Relaxed structures: I23 Bi12GeO20(100) on P3221 SiO2(10-11)

1 cell of Bi12GeO20(100) on 3 of SiO2(10-11), with [010] along [1-10-1]; the film is strained by +2.2% and −4.3% in the plane and +1.0% along its normal. The learned potential PET-MAD placed the film on the substrate, for up to three pairs of terminations. DFT then relaxed up to 6 Å on each side of the interface, with the rest of the substrate held and the rest of the film rigid, and the same atoms of each slab alone.

The interface (Bi48Ge4O188Si54), relaxed in r2SCAN+rVV10:
294
Lattice="-7.311 -6.8404 0 7.311 -6.8404 0 0 0 56" pbc="T T F"
O -0.618 -11.086 7.502
O -3.055 -4.245 7.502
O 1.819 -4.245 7.502
Si -1.241 -10.576 8.795
Si -3.678 -3.736 8.795
Si 1.196 -3.736 8.795
O -1.223 -8.845 8.995
O 3.651 -8.845 8.995
O 1.214 -2.004 8.995
O -2.802 -10.886 9.183
O 2.072 -10.886 9.183
O -0.365 -4.046 9.183
Si -1.845 -7.809 9.957
Si 3.029 -7.809 9.957
Si 0.592 -0.969 9.957
O -6.16 -6.359 10.053
O -1.286 -6.359 10.053
O 3.588 -6.359 10.053
Si 1.095 -11.535 10.244
O -0.416 -11.012 10.191
Si -1.342 -4.695 10.244
Si 3.532 -4.695 10.244
O -2.853 -4.172 10.191
O 2.021 -4.172 10.191
O -3.141 -8.167 10.8
O 1.733 -8.167 10.8
O -0.704 -1.326 10.8
O 1.631 -11.27 11.752
O -0.806 -4.429 11.752
O 4.068 -4.429 11.752
Si -3.751 -7.775 12.274
Si 1.123 -7.775 12.274
Si 5.997 -7.775 12.274
O -5.261 -8.377 12.369
O -0.387 -8.377 12.369
O 4.487 -8.377 12.369
O -3.767 -6.181 12.377
O 1.107 -6.181 12.377
O 5.981 -6.181 12.377
Si -4.716 -4.979 12.903
Si 0.158 -4.979 12.903
Si 5.032 -4.979 12.903
O -1.33 -10.636 13.448
O -2.799 -8.429 13.389
O 2.075 -8.429 13.389
O -3.767 -3.795 13.448
O 1.107 -3.795 13.448
O -0.362 -1.588 13.389
Si -1.305 -9.024 13.575
Si 3.569 -9.024 13.575
Si 1.132 -2.183 13.575
O -5.636 -5.576 14.085
O -0.762 -5.576 14.085
O 4.112 -5.576 14.085
O -0.762 -8.64 15.043
O 4.112 -8.64 15.043
O 1.675 -1.8 15.043
Si 1.132 -12.033 15.553
Si -1.305 -5.192 15.553
Si 3.569 -5.192 15.553
O -0.345 -12.648 15.748
O 1.107 -10.421 15.68
O -2.782 -5.807 15.748
O 2.092 -5.807 15.748
O -1.33 -3.581 15.68
O 3.544 -3.581 15.68
Si -4.701 -9.226 16.225
Si 0.173 -9.226 16.225
Si -2.264 -2.385 16.225
O -5.219 -5.804 16.701
O -0.345 -5.804 16.701
O 4.529 -5.804 16.701
O -3.767 -8.031 16.77
O 1.107 -8.031 16.77
O 5.981 -8.031 16.77
Si -3.742 -6.419 16.896
Si 1.132 -6.419 16.896
Si 6.006 -6.419 16.896
O -0.762 -9.812 17.406
O 4.112 -9.812 17.406
O 1.675 -2.971 17.406
O -0.762 -12.876 18.365
O -3.199 -6.035 18.365
O 1.675 -6.035 18.365
Si -1.305 -9.428 18.875
Si 3.569 -9.428 18.875
Si 1.132 -2.588 18.875
O -6.204 -7.816 19.001
O -1.33 -7.816 19.001
O 3.544 -7.816 19.001
O -2.782 -10.043 19.07
O 2.092 -10.043 19.07
O -0.345 -3.202 19.07
Si 0.173 -13.462 19.546
Si -2.264 -6.621 19.546
Si 2.61 -6.621 19.546
O -0.345 -10.04 20.023
O -2.782 -3.2 20.023
O 2.092 -3.2 20.023
O 1.107 -12.267 20.091
O -1.33 -5.426 20.091
O 3.544 -5.426 20.091
Si 1.132 -10.655 20.218
Si -1.305 -3.814 20.218
Si 3.569 -3.814 20.218
O -3.199 -7.207 20.728
O 1.675 -7.207 20.728
O 6.549 -7.207 20.728
O -3.199 -10.271 21.686
O 1.675 -10.271 21.686
O -0.762 -3.431 21.686
Si -3.831 -6.742 22.113
O -1.252 -12.015 22.222
O -5.309 -7.336 22.184
Si 1.104 -6.793 22.195
Si 5.994 -6.788 22.179
O -0.444 -7.331 22.324
O -3.675 -5.159 22.262
O 4.498 -7.324 22.38
O 1.012 -5.203 22.454
Si -2.203 -10.867 22.812
Si 2.693 -10.786 22.825
Si 0.12 -3.946 22.96
O -1.295 -9.608 23.231
O 3.635 -9.596 23.339
O 2.075 -7.465 23.288
O 1.163 -2.749 23.272
O -0.368 -0.569 23.34
Si 1.119 -1.154 23.387
Si -1.296 -8.041 23.483
O -2.967 -7.44 23.463
Si 3.586 -7.987 23.555
O 1.819 -11.442 23.986
O 4.277 -4.623 24.051
O -0.755 -4.245 24.291
O -5.384 -7.577 24.721
O -0.889 -7.666 24.949
O 4.189 -7.608 24.987
Si -3.835 -7.756 25.076
O -3.36 -9.237 25.304
Si 1.24 -10.897 25.404
O 1.197 -9.283 25.364
O -0.248 -11.492 25.512
Si 3.824 -4.003 25.483
O 2.31 -4.38 25.776
O 1.276 -6.754 25.898
Si -1.101 -3.914 25.885
Si 0.321 -8.056 26.025
O -1.248 -2.311 26.063
O -3.454 -6.781 26.225
O -2.535 -4.476 26.297
Si 5.043 -7.917 26.35
O 2.218 -11.477 26.529
O 6.03 -6.704 26.727
Si 1.436 -5.381 26.717
O 4.759 -4.455 26.695
O 0.029 -4.576 26.834
Si -1.043 -11.935 26.866
Si -3.702 -5.349 27.001
O -0.297 -8.364 27.415
O 3.956 -8.125 27.539
O 2.22 -5.734 28.083
O -0.349 -11.51 28.208
O -3.828 -5.536 28.556
Ge 3.155 -7.102 28.78
Bi 2.112 -10.666 29.643
O -0.983 -6.248 29.607
Bi -0.346 -8.204 29.701
O 2.099 -8.094 29.707
O 0.669 -1.768 29.659
Bi -2.704 -10.922 29.785
Bi 7.101 -6.752 29.75
O 4.349 -6.37 29.797
O 2.652 -3.816 30.364
O -3.304 -3.82 30.488
O -5.792 -5.746 30.706
O -2.3 -8.859 30.838
Bi -2.785 -5.894 30.896
Bi -5.114 -8.779 31.264
Bi 0.795 -5.287 31.304
Bi -1.37 -2.696 31.356
O -1.766 -11.482 31.669
O 1.193 -10.098 31.687
O 0.13 -7.502 31.823
O 6.624 -7.221 31.816
O -1.25 -4.84 32.031
O 0.665 -3.112 32.212
Bi 1.245 -12.092 32.803
Bi -1.805 -9.404 32.826
Bi 1.836 -8.356 32.773
Bi 4.884 -6.376 32.789
O -3.878 -9.815 32.917
O -3.989 -5.07 32.861
O 1.666 -5.717 33.229
O -2.239 -2.259 33.239
O -5.47 -7.388 33.693
O -2.455 -7.422 33.69
O 0.486 -8.24 34.461
O 6.208 -6.606 34.465
Bi -2.963 -4.064 34.475
Bi 2.342 -3.939 34.475
Ge -3.961 -7.421 34.629
O 2.48 -10.029 34.734
O 4.212 -4.808 34.737
Bi -0.329 -6.353 34.778
Bi -0.286 -1.652 34.773
O -3.942 -8.83 35.68
O -3.975 -6.014 35.686
O 1.427 -5.849 35.987
O -2.044 -2.156 35.984
Bi 0.898 -12.153 36.401
Bi -1.515 -9.531 36.406
Bi 2.152 -8.678 36.483
Bi 4.542 -6.163 36.484
O -1.093 -7.405 36.585
O 0.477 -0.597 36.581
O -1.381 -4.831 37.124
O 0.773 -3.172 37.117
O -1.175 -11.863 37.203
O 0.561 -9.822 37.202
O 3.351 -10.077 37.726
O 3.343 -4.763 37.723
Bi -5.397 -8.457 37.905
Bi -2.531 -6.383 37.906
Bi 1.144 -5.142 37.941
Bi -1.763 -2.857 37.939
O -5.719 -5.66 38.348
O -2.207 -9.18 38.354
O 1.922 -7.453 38.697
O 4.775 -7.389 38.691
Bi -2.963 -10.904 39.581
Bi 2.342 -10.779 39.581
O -1.103 -6.606 39.571
O 0.486 -1.399 39.566
Ge 3.35 -7.421 39.735
O -3.099 -4.808 39.843
O 2.479 -3.189 39.84
Bi -0.329 -13.194 39.884
Bi -0.286 -8.492 39.878
O 3.37 -8.83 40.786
O 3.337 -6.014 40.791
O -2.044 -8.996 41.09
O -5.885 -5.849 41.093
Bi 0.898 -5.312 41.507
Bi -1.515 -2.691 41.512
Bi -5.159 -8.678 41.589
Bi -2.769 -6.163 41.59
O 0.477 -7.437 41.687
O 6.218 -7.405 41.691
O -1.381 -11.672 42.229
O 0.773 -10.013 42.223
O -1.175 -5.022 42.309
O 0.561 -2.982 42.308
O -3.968 -4.763 42.829
O 3.351 -3.236 42.832
Bi 1.143 -11.983 43.047
Bi -1.763 -9.697 43.045
Bi 1.914 -8.457 43.011
Bi 4.781 -6.383 43.012
O 1.666 -5.691 43.406
O -2.282 -2.31 43.41
O -5.381 -7.416 43.883
O -2.55 -7.42 43.883
O 0.432 -8.289 44.616
O 6.254 -6.554 44.624
Bi -2.908 -3.973 44.661
Bi 2.289 -4.03 44.662
Ge -3.966 -7.415 44.912
Bi -0.416 -6.434 44.939
Bi -0.205 -1.569 44.942
O 2.477 -10.016 44.979
O 4.214 -4.827 44.979
O -4.102 -8.79 46.022
O -3.827 -6.035 46.013
O 1.399 -5.895 46.082
O -2.021 -2.114 46.081
O -1.214 -7.291 46.739
O 0.583 -0.709 46.745
Bi 2.198 -8.859 46.771
Bi 4.489 -5.981 46.774
Bi 0.96 -12.251 46.975
Bi -1.584 -9.433 46.974
O 0.688 -3.241 47.414
O -1.295 -4.764 47.472
O -1.144 -11.931 47.577
O 0.521 -9.751 47.573
O 3.488 -10.226 47.779
O 3.206 -4.603 47.764
Bi -5.136 -8.581 48.025
Bi -2.803 -6.266 48.026
Bi 1.141 -5.173 48.005
Bi -1.763 -2.816 48.011
O -2.714 -8.513 48.503
O -5.224 -6.338 48.5
